Relaxed structures: amorphous SiO2/HfO2 with an oxide layer of 50% B and 50% Ge

Each slab has the added oxide between SiO2 below and HfO2 above. Learned potentials melted, quenched and relaxed it. DFT then relaxed only its middle, for up to 12 steps.

A slab (B4Ge4Hf24O110Si24), relaxed in r2SCAN:
166
Lattice="10.5 0 0 0 10.5 0 0 0 29" pbc="T T F"
O 0.84 8.941 5.253
O 9.098 7.178 5.495
O 3.725 9.862 5.516
O 5.346 7.885 5.572
O 6.382 10.398 5.707
O 1.665 0.791 5.82
O 8.989 4.465 5.758
O 8.192 1.866 5.913
O 4.191 5.452 5.949
O 2.261 3.598 5.984
O 6.791 5.821 5.973
Si 9.937 8.491 6.032
Si 2.143 9.735 5.957
Si 5.168 9.394 6.14
O 8.937 9.77 6.122
Si 8.383 5.905 6.242
Si 7.77 0.373 6.421
Si 5.375 6.476 6.371
Si 1.586 2.216 6.582
Si 9.028 3.075 6.609
O 0.037 2.566 6.788
Si 2.922 4.879 6.776
O 1.899 6.135 7.015
O 2.336 8.826 7.318
O 10.449 7.977 7.487
Si 1.474 7.513 7.795
O 5.347 9.317 7.769
O 8.534 5.994 7.867
O 7.542 0.557 8.016
O 2.355 1.893 7.968
O 5.153 6.781 7.968
O 8.458 3.424 8.107
O 3.437 4.273 8.207
Si 5.214 8.133 8.883
Si 2.932 2.97 9.022
Si 8.52 4.809 8.978
O 1.716 7.388 9.375
Si 7.73 0.828 9.552
O 9.965 4.726 9.698
O 4.244 2.42 9.797
O 6.528 7.834 9.842
O 3.915 8.314 9.79
O 9.253 0.495 10.004
O 6.956 2.171 10.047
O 1.791 3.41 10.054
O 7.376 5.021 10.155
O 6.755 10.274 10.239
Si 2.362 8.461 10.547
O 0.812 9.299 10.623
Si 0.453 3.987 10.721
Si 5.5 2.255 10.791
Si 7.021 8.886 10.968
Si 9.901 9.905 11.065
O 10.24 2.738 11.445
O 8.62 8.838 11.362
O 3.15 9.745 11.48
O 5.76 3.553 11.745
Si 6.835 4.775 11.674
O 5.116 1.065 11.811
O 0.838 5.097 11.81
O 2.272 7.435 11.871
O 5.857 8.997 12.12
Si 4.599 10.048 12.097
O 10.144 0.268 12.445
O 5.948 5.913 12.494
O 8.167 4.594 12.606
Si 1.748 6.123 12.592
Si 10.242 1.839 12.785
O 3.052 5.291 13.141
O 8.893 2.256 13.606
Ge 4.611 5.942 13.617
O 0.972 2.27 13.742
O 4.245 10.194 13.727
O 0.77 6.588 13.843
Si 8.446 3.754 13.96
O 4.392 7.569 14.07
B 3.51 0.665 14.324
O 3.857 1.959 14.626
B 0.254 7.473 14.695
O 2.325 0.24 14.843
O 7.06 3.669 14.764
O 9.556 4.42 14.972
Hf 2.988 8.629 14.979
O 0.751 8.68 15.048
O 4.658 4.923 15.241
Hf 5.582 2.689 15.435
Hf 1.68 2.092 15.545
O 9.588 7.199 15.483
O 6.309 0.823 15.633
O 2.196 3.931 16.046
O 2.584 6.92 15.953
O 8.328 10.022 16.028
Ge 3.161 5.344 16.218
O 10.437 1.435 16.323
Ge 9.477 5.577 16.26
O 4.087 9.456 16.289
B 7.12 10.495 16.371
Hf 9.87 8.98 16.8
O 8.04 5.492 17.194
O 0.428 5.7 17.24
O 5.563 2.57 17.373
O 2.828 1.563 17.477
Hf 4.518 0.266 17.626
O 1.108 9.258 17.706
O 6.609 10.192 17.679
Ge 9.715 1.552 17.861
O 3.288 5.443 18.059
O 8.759 7.985 18.218
O 8.308 2.54 18.401
O 9.401 10.452 18.494
O 5.641 5.819 18.56
B 4.518 5.114 18.734
O 0.265 2.539 18.867
O 3.92 9.405 18.871
Hf 7.601 6.17 19.019
Hf 1.09 5.856 19.079
Hf 6.112 2.578 19.266
Hf 2.726 2.446 19.358
Hf 2.1 9.437 19.377
Hf 7.752 9.562 19.354
O 4.475 1.426 19.48
O 4.446 3.939 19.455
O 9.632 5.306 19.494
O 1.748 0.806 20.047
O 6.995 0.844 20.038
Hf 9.308 3.431 19.964
O 1.652 4.215 20.003
O 7.274 4.213 19.978
O 1.467 7.613 19.959
O 6.932 7.855 19.988
O 8.235 2.564 21.644
O 8.238 6.05 21.643
O 8.233 9.552 21.643
O 2.987 2.553 21.652
O 2.988 6.058 21.651
O 2.985 9.555 21.651
O 0.461 2.557 21.838
O 5.709 2.557 21.838
O 0.464 6.058 21.843
O 5.712 6.056 21.836
O 0.459 9.557 21.838
O 5.707 9.557 21.839
Hf 1.578 0.806 22.134
Hf 6.824 0.807 22.127
Hf 1.581 4.306 22.134
Hf 6.832 4.306 22.129
Hf 1.58 7.808 22.136
Hf 6.827 7.806 22.126
Hf 4.246 2.554 23.234
Hf 9.493 2.556 23.228
Hf 4.249 6.054 23.232
Hf 9.493 6.054 23.23
Hf 4.243 9.555 23.235
Hf 9.491 9.555 23.227
O 2.952 0.805 23.606
O 8.201 0.807 23.592
O 2.957 4.308 23.604
O 8.204 4.308 23.605
O 2.955 7.808 23.607
O 8.203 7.803 23.596
O 0.142 0.806 23.656
O 5.395 0.806 23.659
O 0.146 4.304 23.658
O 5.399 4.305 23.657
O 0.143 7.807 23.659
O 5.397 7.805 23.655

A slab (B4Ge4Hf24O110Si24), relaxed in r2SCAN:
166
Lattice="10.5 0 0 0 10.5 0 0 0 29" pbc="T T F"
O 9.739 0.756 5.23
O 1.187 9.284 5.359
O 8.251 6.157 5.641
O 9.006 8.667 5.558
O 8.738 3.546 5.657
Si 10.173 9.781 5.816
O 2.245 6.961 6.016
O 3.973 8.956 5.959
O 6.047 0.08 6.075
Si 9.345 2.083 6.141
O 5.645 2.652 6.166
O 3.972 4.904 6.166
O 6.487 8.022 6.228
Si 2.411 8.58 6.231
Si 8.047 7.609 6.355
Si 8.325 4.835 6.578
Si 5.438 9.182 6.634
O 3.032 2.526 6.684
O 0.265 2.458 6.806
Si 4.377 3.445 6.798
Si 6.451 1.424 6.878
Si 2.793 5.747 6.945
O 8.058 1.578 7.001
Si 1.647 2.975 7.439
O 1.712 4.614 7.417
O 6.914 4.845 7.425
O 10.213 9.863 7.437
O 9.506 5.06 7.691
O 2.159 9.079 7.767
O 8.411 7.379 7.964
O 3.34 6.514 8.257
O 5.422 9.258 8.277
O 5.941 1.275 8.411
O 4.755 3.789 8.358
O 0.404 7.352 8.36
Si 0.667 8.96 8.381
Si 9.608 6.411 8.589
Si 6.05 4.673 8.806
O 1.731 2.239 8.868
Si 6.143 10.392 9.242
O 7.751 10.266 9.543
O 5.397 5.896 9.649
O 6.98 3.833 9.846
Si 3.786 6.175 9.766
O 10.267 3.739 9.888
O 0.596 9.463 9.882
O 10.038 1.235 10.118
Si 0.648 2.392 10.059
O 9.437 6.124 10.177
O 2.851 4.955 10.304
O 5.523 0.027 10.718
Si 8.67 0.515 10.668
O 2.985 10.076 10.691
O 3.579 7.398 10.791
Si 9.856 4.807 11.039
O 7.794 1.729 11.314
O 1.62 2.703 11.324
Si 7.32 3.288 11.337
Si 0.415 9.588 11.483
Si 4.215 0.118 11.646
Si 2.131 4.233 11.57
Si 2.936 8.645 11.56
O 9.288 9.805 11.613
O 8.576 4.22 11.871
O 0.728 5.034 11.928
O 1.385 8.33 11.971
O 5.981 3.417 12.262
O 4.15 1.534 12.395
O 1.029 0.26 12.475
O 3.339 4.09 12.649
O 4.03 9.294 12.64
Si 4.551 3.017 12.92
O 9.341 1.041 13.812
Ge 0.431 0.353 14.114
O 6.458 5.551 14.295
O 4.603 3.035 14.548
O 0.182 9.208 14.742
O 7.222 1.485 14.844
O 2.811 8.068 14.805
B 8.559 1.156 14.916
O 5.501 7.633 14.933
B 5.544 6.281 14.98
B 7.458 5.029 15.108
O 1.426 1.084 15.344
O 7.438 3.706 15.439
O 8.341 5.856 15.697
Ge 1.327 8.321 15.696
Ge 4.221 8.542 15.738
B 7.055 2.471 15.803
Ge 3.816 3.972 15.797
O 4.699 5.586 15.893
O 2.143 4.377 15.958
O 9.128 1.045 16.144
O 4.484 10.213 16.112
O 0.646 6.885 16.329
O 6.739 2.111 17.123
O 2.051 9.208 17.11
O 4.345 3.021 17.172
Hf 1.285 0.582 17.266
O 4.107 7.763 17.345
Hf 1.364 5.494 17.52
O 10.078 4.535 17.63
Hf 4.98 0.885 17.659
Hf 8.362 5.785 17.675
O 10.116 9.737 17.681
O 6.637 4.723 17.767
O 6.724 10.172 17.803
O 6.825 7.234 17.904
Hf 8.561 0.544 17.992
Hf 5.08 6.026 18.131
O 2.865 1.374 18.204
O 3.254 5.129 18.154
O 0.023 1.671 18.337
O 9.3 7.011 18.834
O 1.563 7.152 18.952
Hf 3.393 3.266 19.099
Hf 3.126 8.47 19.102
Hf 6.679 3.27 19.166
Hf 10.02 3.312 19.242
Hf 10.406 8.509 19.218
Hf 6.506 8.699 19.178
O 8.283 2.032 19.331
O 5.116 2.021 19.392
O 4.756 9.881 19.351
O 1.434 4.064 19.502
O 8.379 4.574 19.646
O 4.863 7.335 19.646
O 5.027 4.547 19.706
O 8.438 9.62 19.652
O 1.567 9.749 19.683
O 3.204 3.373 21.306
O 6.692 3.371 21.309
O 10.18 3.373 21.304
O 3.214 8.625 21.299
O 6.704 8.622 21.304
O 10.194 8.623 21.302
O 3.2 0.652 21.493
O 6.698 0.652 21.502
O 10.195 0.651 21.495
O 3.202 5.9 21.503
O 6.698 5.901 21.508
O 10.197 5.898 21.502
Hf 1.447 4.792 21.787
Hf 4.95 4.787 21.795
Hf 8.444 4.786 21.793
Hf 1.448 10.042 21.779
Hf 4.95 10.037 21.783
Hf 8.446 10.037 21.785
Hf 3.196 2.123 22.888
Hf 6.694 2.124 22.895
Hf 10.191 2.124 22.887
Hf 3.205 7.378 22.887
Hf 6.703 7.378 22.894
Hf 10.2 7.376 22.888
O 1.445 0.983 23.305
O 4.942 0.977 23.31
O 8.447 0.978 23.312
O 1.439 3.422 23.254
O 4.944 3.42 23.272
O 8.438 3.421 23.27
O 1.451 6.236 23.311
O 4.949 6.232 23.319
O 8.453 6.23 23.317
O 1.455 8.676 23.251
O 4.955 8.674 23.262
O 8.451 8.673 23.265

A slab (B4Ge4Hf24O110Si24), relaxed in r2SCAN:
166
Lattice="10.5 0 0 0 10.5 0 0 0 29" pbc="T T F"
O 0.157 7.94 5.421
O 8.508 2.124 5.453
O 2.84 7.321 5.503
O 8 7.351 5.464
O 0.565 1.267 5.608
O 2.162 9.77 5.617
O 5.884 2.443 5.693
O 5.411 6.386 5.668
O 3.276 1.653 5.824
O 7.429 4.682 5.822
O 9.048 9.944 5.819
Si 1.643 8.293 6
Si 9.534 1 6.086
Si 7.337 3.072 6.127
Si 6.974 6.236 6.14
Si 9.2 8.319 6.07
Si 1.981 0.748 6.233
Si 3.934 6.487 6.363
Si 4.66 1.943 6.643
O 3.195 5.057 6.588
O 4.979 0.571 7.458
O 1.437 8.235 7.597
O 9.583 1.3 7.69
O 7.467 2.858 7.735
O 4.41 3.12 7.732
O 7.012 6.582 7.741
O 9.196 7.953 7.673
O 4.149 7.168 7.804
O 1.915 0.639 7.878
Si 3.121 4.091 7.876
O 1.792 3.168 8.008
O 7.395 0.229 8.305
Si 8.22 1.629 8.493
Si 5.835 0.018 8.711
Si 8.152 7.243 8.701
Si 1.863 1.843 8.97
O 5.633 8.954 8.966
O 3.141 5.019 9.163
Si 4.48 7.842 9.198
Si 1.625 8.424 9.257
O 8.764 5.64 9.377
O 3.189 8.728 9.575
O 0.488 1.622 9.717
O 5.535 1.238 9.783
O 8.504 2.648 9.805
O 3.047 1.941 10.038
O 7.952 8.095 10.016
O 0.837 9.601 10.067
O 4.848 6.637 10.248
O 1.297 7.095 10.193
Si 8.88 4.244 10.311
Si 4.006 5.236 10.49
Si 4.539 2.205 10.594
O 9.01 10.43 10.6
Si 0.064 0.401 10.665
O 4.842 3.841 10.665
O 10.357 3.877 11.024
Si 7.976 9.302 11.079
O 6.462 9.91 11.279
O 7.923 4.54 11.618
O 2.913 5.511 11.668
Si 1.808 6.729 11.713
O 0.247 1.168 12.079
O 4.553 1.793 12.166
Si 0.155 2.833 12.288
O 2.591 8.004 12.335
O 6.752 2.51 12.705
O 8.097 8.793 12.65
O 0.587 6.437 12.751
B 5.424 2.519 12.944
O 1.561 3.182 12.998
Si 7.883 3.677 12.995
Ge 6.413 9.332 12.954
O 5.215 8.131 13.189
O 9.344 3.014 13.255
Ge 3.559 8.288 13.745
O 4.844 3.265 13.956
B 0.202 6.914 13.98
O 6.225 0.113 14.09
O 7.378 4.413 14.339
O 9.373 7.008 14.261
O 2.979 9.809 14.311
Hf 2.764 3.286 14.562
O 1.074 7.331 14.98
O 2.168 5.024 15.055
O 3.638 7.159 15.089
O 1.739 1.954 15.595
O 9.076 9.605 15.612
Hf 6.028 3.876 15.692
Si 2.285 6.482 15.706
O 7.115 7.372 15.717
Ge 8.79 7.876 15.658
Ge 5.976 0.335 15.78
O 6.82 1.905 16.032
Hf 2.431 0.012 16.056
O 4.335 0.778 16.175
O 4.186 3.332 16.287
O 5.769 5.664 16.649
B 9.562 10.339 16.689
O 0.384 0.196 16.756
B 6.368 6.9 16.751
O 6.343 9.585 16.875
O 9.541 7.443 17.154
O 2.787 8.993 17.188
O 2.256 6.438 17.335
O 2.033 3.77 17.432
O 9.45 3.039 17.483
Hf 0.896 2.206 17.572
O 8.736 0.322 17.673
O 6.302 3.621 17.817
Hf 4.289 2.173 17.929
O 2.579 1.162 18.049
Hf 7.645 1.961 17.991
O 6.178 7.349 18.041
O 5.904 0.985 18.62
Hf 2.705 7.931 18.746
Hf 5.897 5.362 18.927
Hf 6.166 9.359 18.878
Hf 2.333 4.808 19.023
Hf 9.485 4.289 19.113
O 0.402 5.75 19.139
O 8.059 5.753 19.055
Hf 9.547 7.419 19.071
O 3.973 6.095 19.151
O 4.104 3.504 19.421
O 0.768 3.164 19.508
O 0.835 8.318 19.479
O 4.386 8.734 19.515
O 7.976 3.011 19.635
O 7.906 8.568 19.55
O 2.556 4.579 21.194
O 6.053 4.586 21.191
O 9.554 4.58 21.189
O 2.557 9.827 21.193
O 6.054 9.835 21.189
O 9.551 9.83 21.19
O 2.553 2.05 21.385
O 6.053 2.058 21.384
O 9.555 2.053 21.386
O 2.553 7.3 21.387
O 6.054 7.308 21.39
O 9.554 7.303 21.38
Hf 0.805 3.167 21.675
Hf 4.303 3.17 21.675
Hf 7.804 3.171 21.672
Hf 0.804 8.416 21.672
Hf 4.302 8.419 21.677
Hf 7.804 8.421 21.673
Hf 2.553 0.581 22.777
Hf 6.053 0.584 22.774
Hf 9.552 0.582 22.775
Hf 2.553 5.83 22.779
Hf 6.053 5.834 22.778
Hf 9.553 5.833 22.772
O 0.803 4.537 23.146
O 4.305 4.538 23.15
O 7.804 4.539 23.146
O 0.802 9.787 23.144
O 7.804 9.789 23.148
O 0.803 1.728 23.204
O 4.303 1.73 23.201
O 7.802 1.731 23.199
O 0.801 6.979 23.201
O 4.301 6.98 23.205
O 7.806 6.981 23.2
O 4.305 9.788 23.15

A slab (B4Ge4Hf24O110Si24), relaxed in r2SCAN:
166
Lattice="10.5 0 0 0 10.5 0 0 0 29" pbc="T T F"
O 2.934 7.616 5.178
O 2.021 5.082 5.332
O 2.283 10.496 5.546
O 10.009 3.853 5.697
O 4.697 5.555 5.736
Si 3.159 6.142 5.862
O 1.854 2.555 5.952
O 7.084 4.106 5.952
Si 1.091 3.98 6.13
Si 2.674 8.983 6.06
O 6.705 0.15 6.31
Si 2.622 1.268 6.53
O 4.266 1.364 6.518
Si 8.585 3.684 6.543
O 9.384 10.019 6.507
Si 6.032 5.204 6.626
O 4.204 9.258 6.637
Si 5.177 0.056 6.917
O 8.49 2.088 6.887
O 6.965 6.523 6.88
O 1.292 8.655 6.891
Si 8.154 0.487 7.038
O 9.471 7.399 7.11
Si 10.236 8.835 7.303
O 2.877 6.383 7.449
O 1.141 4.42 7.696
O 8.774 4.814 7.724
Si 8.352 6.4 7.742
O 2.164 1.002 8.09
O 5.543 4.683 8.1
Si 2.068 5.465 8.512
O 5.476 10.496 8.48
O 8.065 0.122 8.616
O 10.206 9.215 8.883
O 5.051 2.474 9.1
O 3.161 4.479 9.191
Si 4.694 4.024 9.31
O 8.011 6.825 9.261
O 10.082 1.438 9.5
Si 9.387 10.479 9.528
O 1.221 6.256 9.627
Si 2.404 0.702 9.712
Si 5.282 1.012 9.717
O 0.26 3.928 10.176
O 1.766 9.8 10.22
O 3.886 0.539 10.329
O 1.834 1.948 10.562
Si 0.287 2.396 10.617
Si 0.482 5.385 10.799
Si 8.143 6.53 10.835
O 6.39 1.05 10.913
O 4.985 4.322 10.874
O 9.074 10.206 11.092
O 9.545 5.894 11.198
O 7.077 5.53 11.443
O 8.039 7.901 11.669
O 0.222 8.267 11.702
Si 1.526 9.259 11.732
Si 5.623 5.231 12.02
Si 9.248 8.868 12.048
O 10.081 2.262 12.055
O 1.394 5.374 12.122
O 4.838 6.638 12.22
O 2.8 8.402 12.285
Si 6.221 0.824 12.511
O 5.962 9.728 12.717
O 1.081 10.495 12.664
O 4.94 1.716 13.005
Si 3.722 7.37 13.129
B 1.488 6.09 13.271
Hf 9.91 0.857 13.401
O 5.802 4.385 13.41
O 7.446 1.233 13.523
O 9.143 9.537 13.497
O 2.775 6.233 13.773
O 0.496 6.628 14.004
O 2.837 3.006 14.126
O 3.295 0.286 14.309
Si 3.935 1.789 14.251
Ge 5.913 9.037 14.313
O 4.424 8.132 14.381
B 6.293 4.53 14.674
O 7.247 7.995 14.703
O 9.273 2.095 15.12
O 0.684 0.326 15.159
O 7.129 3.575 15.247
O 0.411 4.264 15.249
O 5.983 5.636 15.42
Ge 2.229 10.013 15.421
Ge 2.032 3.656 15.547
O 8.74 5.859 15.453
O 5.946 10.285 15.505
Hf 6.987 1.464 15.605
O 4.786 2.069 15.644
Ge 7.281 6.74 15.888
O 2.001 8.341 15.925
Hf 0.519 6.508 15.97
Hf 9.067 4.01 16.179
O 2.458 5.135 16.409
O 9.778 8.015 16.547
Hf 10.1 1.075 16.663
O 2.256 2.335 16.67
O 8.256 0.567 16.876
O 2.957 10.407 17.039
O 9.949 5.399 17.542
Hf 3.949 1.726 17.574
O 10.342 2.808 17.558
O 7.003 7.124 17.57
B 9.94 8.659 17.678
O 0.103 9.894 17.774
O 6.034 2.184 17.878
O 8.014 3.458 17.883
Hf 2.847 8.502 17.94
O 1.428 6.873 17.977
O 4.08 6.872 18.126
B 6.804 3.182 18.444
Hf 2.872 5.305 18.415
O 3.849 3.563 18.495
O 4.613 9.261 18.729
O 9.592 8.254 18.973
Hf 5.815 7.551 19.076
Hf 10.282 6.284 19.278
Hf 9.884 3.083 19.458
O 6.456 3.895 19.59
O 1.238 4.764 19.551
O 3.718 1.284 19.669
O 0.787 1.391 19.715
O 2.032 8.562 19.705
Hf 9.998 10.309 19.725
O 8.717 1.411 19.829
O 9.054 4.859 20.025
O 6.758 8.991 19.969
Hf 4.649 3.274 20.407
O 3.704 5.301 20.477
Hf 4.842 10.16 20.588
O 6.314 6.553 20.857
O 5.761 1.701 21.021
O 4.291 8.124 21.205
O 0.764 9.932 21.204
O 0.399 3.288 21.329
O 0.618 6.548 21.344
O 8.775 9.908 21.328
Hf 1.975 1.296 21.466
Hf 7.581 1.153 21.618
O 3.023 3.115 21.619
Hf 1.918 4.909 21.643
Hf 7.614 4.976 21.584
O 8.661 6.766 21.582
Hf 2.206 8.333 21.652
O 8.27 3.072 21.823
O 3.202 10.257 21.89
Hf 7.277 8.276 21.989
O 6.274 10.069 21.987
O 5.705 4.489 22.363
Hf 4.832 6.353 22.442
O 2.836 6.499 22.704
Hf 10.082 10.006 22.917
Hf 9.906 3.121 23.023
Hf 10.021 6.659 23.043
O 0.794 1.338 23.129
O 8.79 1.156 23.311
O 0.875 8.384 23.283
O 0.787 4.763 23.352
O 8.811 4.947 23.364
O 6.107 7.479 23.394
O 8.848 8.416 23.467

A slab (B4Ge4Hf24O110Si24), relaxed in r2SCAN:
166
Lattice="10.5 0 0 0 10.5 0 0 0 29" pbc="T T F"
O 0.076 7.246 5.304
O 2.615 6.814 5.48
O 7.717 6.801 5.833
O 3.907 4.44 5.885
O 1.752 9.341 5.946
O 5.443 2.107 5.971
O 6.523 4.466 6.022
O 3.986 0.092 6.13
O 5.176 6.732 6.122
Si 1.427 7.761 6.056
Si 9.23 7.217 6.233
Si 3.738 6.014 6.313
O 6.92 10.473 6.316
Si 5.208 3.607 6.448
O 9.103 8.836 6.419
Si 6.545 5.991 6.589
Si 5.449 0.635 6.65
Si 2.524 10.424 6.878
O 1.488 1.186 7.104
Si 8.323 10.082 7.087
O 9.348 0.839 7.289
O 10.342 3.313 7.318
O 9.539 5.99 7.277
O 1.266 7.563 7.673
Si 0.108 1.765 7.798
O 3.376 6.123 7.898
O 5.057 3.62 8.064
Si 10.142 4.735 8.098
O 6.45 5.825 8.24
O 5.37 0.556 8.27
O 2.964 9.984 8.397
O 7.96 9.428 8.513
O 1.083 5.178 8.709
Si 2.001 6.512 8.669
Si 5.653 4.68 9.127
Si 4.172 0.146 9.275
O 0.064 1.959 9.449
O 9.319 4.319 9.431
O 6.737 3.641 9.744
O 1.846 7.214 10.12
Si 8.362 9.075 10.05
O 3.909 1.435 10.185
O 9.847 8.406 10.173
O 4.799 9.474 10.239
Si 9.903 3.139 10.401
O 4.742 5.213 10.351
O 7.108 8.165 10.616
Si 0.807 8.199 10.95
O 8.321 10.454 10.94
O 1.601 9.631 11.065
O 8.565 2.607 11.207
Si 7.073 3.151 11.204
Si 5.772 8.777 11.341
O 0.336 3.762 11.548
O 6.257 1.683 11.611
Si 4.443 1.649 11.709
Si 4.841 4.603 11.871
O 4.097 3.173 11.972
Si 7.43 0.44 12.2
O 6.432 4.261 12.179
O 4.948 7.819 12.335
O 0.552 7.673 12.434
O 6.303 9.848 12.441
O 3.731 0.513 12.563
Ge 2.176 10.146 12.642
O 4.148 5.519 12.951
Si 0.066 4.18 13.13
O 0.875 0.579 13.297
O 9.973 5.664 13.333
O 8.207 0.809 13.504
O 2.606 8.718 13.552
O 9.411 3.221 13.676
O 1.492 3.932 13.835
Si 0.05 7.1 13.907
Ge 4.253 8.297 13.896
O 5.395 1.822 14.332
B 1.086 0.892 14.654
Ge 8.978 1.889 14.671
Ge 4.471 5.305 14.66
O 9.687 8.199 14.655
O 5.996 4.504 14.929
O 1.139 6.522 15.05
O 4.785 9.465 15.049
O 2.343 0.842 15.118
B 1.945 3.95 15.131
O 4.505 7 15.1
Si 6.128 2.893 15.283
O 3.28 4.289 15.342
O 10.406 1.164 15.362
O 7.688 2.567 15.609
Hf 4.308 0.805 15.911
O 7.403 8.249 16.038
O 1.289 3.55 16.219
B 0.976 6.861 16.386
O 5.186 2.735 16.608
Hf 9.153 8.943 16.624
O 0.923 8.186 16.73
Hf 5.67 8.319 16.87
O 5.61 10.423 17.122
O 8.2 0.053 17.185
O 0.788 5.935 17.404
O 5.986 6.326 17.47
O 3.13 0.53 17.588
O 3.542 5.456 17.757
O 0.167 10.336 17.831
Hf 1.985 4.12 18.043
Hf 5.364 4.35 18.049
O 3.733 8.24 17.99
Hf 1.921 9.423 18.104
O 9.07 7.646 18.25
O 7.404 4.488 18.285
B 7.838 3.181 18.58
O 6.762 2.331 18.692
O 9.134 2.791 18.68
Hf 6.936 0.238 18.758
O 3.815 3.249 18.783
O 6.564 8.528 18.768
O 1.433 2.522 19.046
Hf 7.208 6.631 19.134
Hf 10.307 1.251 19.227
Hf 0.014 6.681 19.286
Hf 3.405 6.755 19.286
Hf 3.414 1.41 19.406
O 1.634 7.927 19.456
O 1.726 5.378 19.723
O 1.805 0.12 19.823
O 8.7 0.168 19.848
O 5.083 0.345 19.788
O 5.258 5.627 19.782
O 8.878 5.682 19.875
O 3.473 6.694 21.447
O 6.984 6.688 21.444
O 10.49 6.694 21.446
O 3.478 1.446 21.465
O 6.984 1.442 21.462
O 10.487 1.446 21.465
O 6.985 4.159 21.648
O 3.484 9.419 21.648
O 6.986 9.414 21.641
O 10.488 9.418 21.648
O 3.486 4.165 21.658
O 10.486 4.164 21.658
Hf 1.736 0.037 21.945
Hf 5.236 0.032 21.94
Hf 8.737 0.031 21.941
Hf 1.735 5.282 21.936
Hf 5.236 5.276 21.932
Hf 8.736 5.275 21.932
Hf 6.985 2.692 23.048
Hf 3.484 7.943 23.033
Hf 6.986 7.94 23.027
Hf 10.487 7.941 23.032
Hf 3.485 2.695 23.051
Hf 10.485 2.695 23.052
O 1.734 1.399 23.427
O 5.236 1.396 23.418
O 8.735 1.394 23.42
O 1.734 6.649 23.411
O 5.234 6.647 23.398
O 8.737 6.644 23.4
O 1.735 3.844 23.471
O 5.239 3.841 23.47
O 8.732 3.84 23.469
O 1.736 9.091 23.464
O 5.238 9.087 23.459
O 8.734 9.085 23.457
